Relaxed crystal structures

NbTe4 (P4/ncc), relaxed in r2SCAN+rVV10:
{"group": "P4/ncc", "origin": 2, "cell": {"a": 9.265, "c": 20.74}, "sites": [["Nb", "4c", 0.25, 0.25, 0.069], ["Nb", "4c", 0.25, 0.25, 0.2638], ["Nb", "4c", 0.25, 0.25, 0.4155], ["Te", "16g", 0.0062, 0.1653, 0.3354], ["Te", "16g", 0.011, 0.1569, 0.9969], ["Te", "16g", 0.0342, 0.1529, 0.6662]]}

GeNbTe6 (C2/m), relaxed in r2SCAN+rVV10:
{"group": "C2/m", "cell": {"a": 14.097, "b": 3.866, "c": 17.942, "beta": 106.97}, "sites": [["Ge", "4i", 0.2191, 0, 0.4082], ["Nb", "4i", 0.2276, 0, 0.2593], ["Te", "4i", 0.0771, 0, 0.1115], ["Te", "4i", 0.1297, 0, 0.651], ["Te", "4i", 0.1885, 0, 0.8222], ["Te", "4i", 0.33, 0, 0.9801], ["Te", "4i", 0.3795, 0, 0.5401], ["Te", "4i", 0.4247, 0, 0.7438]]}

TiGeTe6 (C2/m), no spin, relaxed in r2SCAN+rVV10:
{"group": "C2/m", "cell": {"a": 14.29, "b": 3.916, "c": 17.63, "beta": 104.96}, "sites": [["Ge", "4i", 0.2202, 0, 0.4066], ["Ti", "4i", 0.2357, 0, 0.2598], ["Te", "4i", 0.0893, 0, 0.1163], ["Te", "4i", 0.1281, 0, 0.6545], ["Te", "4i", 0.1831, 0, 0.8202], ["Te", "4i", 0.3456, 0, 0.9813], ["Te", "4i", 0.3747, 0, 0.5362], ["Te", "4i", 0.4149, 0, 0.7459]]}

CuNb2Te4 (Pm), relaxed in r2SCAN+rVV10:
{"group": "Pm", "cell": {"a": 6.72, "b": 3.67, "c": 7.301, "beta": 107.92}, "sites": [["Cu", "1a", 0, 0, 0], ["Nb", "1a", 0.22, 0, 0.423], ["Nb", "1b", 0.5853, 0.5, 0.4105], ["Te", "1a", 0.4022, 0, 0.1263], ["Te", "1a", 0.9014, 0, 0.6333], ["Te", "1b", 0.4141, 0.5, 0.7049], ["Te", "1b", 0.9013, 0.5, 0.206]]}

AgNb2Te4 (Pm), relaxed in r2SCAN+rVV10:
{"group": "Pm", "cell": {"a": 6.735, "b": 3.599, "c": 7.822, "beta": 107.11}, "sites": [["Ag", "1a", 0, 0, 0], ["Nb", "1a", 0.2595, 0, 0.4575], ["Nb", "1b", 0.6177, 0.5, 0.4408], ["Te", "1a", 0.4358, 0, 0.1713], ["Te", "1a", 0.9343, 0, 0.643], ["Te", "1b", 0.4554, 0.5, 0.726], ["Te", "1b", 0.9385, 0.5, 0.2591]]}

AgNb2Te4 (C2/m), relaxed in r2SCAN+rVV10:
{"group": "I2/m", "cell": {"a": 6.737, "b": 3.644, "c": 14.311, "beta": 91.29}, "sites": [["Ag", "2a", 0, 0, 0], ["Nb", "4i", 0.9312, 0, 0.2549], ["Te", "4i", 0.3261, 0, 0.3502], ["Te", "4i", 0.3471, 0, 0.8937]]}

AgNb2Te4 (C2/m), relaxed in PBEsol:
{"group": "I2/m", "cell": {"a": 6.691, "b": 3.579, "c": 14.196, "beta": 91.52}, "sites": [["Ag", "2a", 0, 0, 0], ["Nb", "4i", 0.931, 0, 0.2551], ["Te", "4i", 0.3245, 0, 0.3498], ["Te", "4i", 0.3469, 0, 0.8955]]}

Hf2NbTe2 (I4/mmm), relaxed in r2SCAN+rVV10:
{"group": "I4/mmm", "cell": {"a": 3.646, "c": 18.064}, "sites": [["Hf", "4e", 0, 0, 0.4122], ["Nb", "2a", 0, 0, 0], ["Te", "4e", 0, 0, 0.1648]]}

NbTe2 (P-3m1), no spin, relaxed in r2SCAN+rVV10:
{"group": "P-3m1", "cell": {"a": 3.695, "c": 6.885}, "sites": [["Nb", "1a", 0, 0, 0], ["Te", "2d", "1/3", "2/3", 0.2634]]}
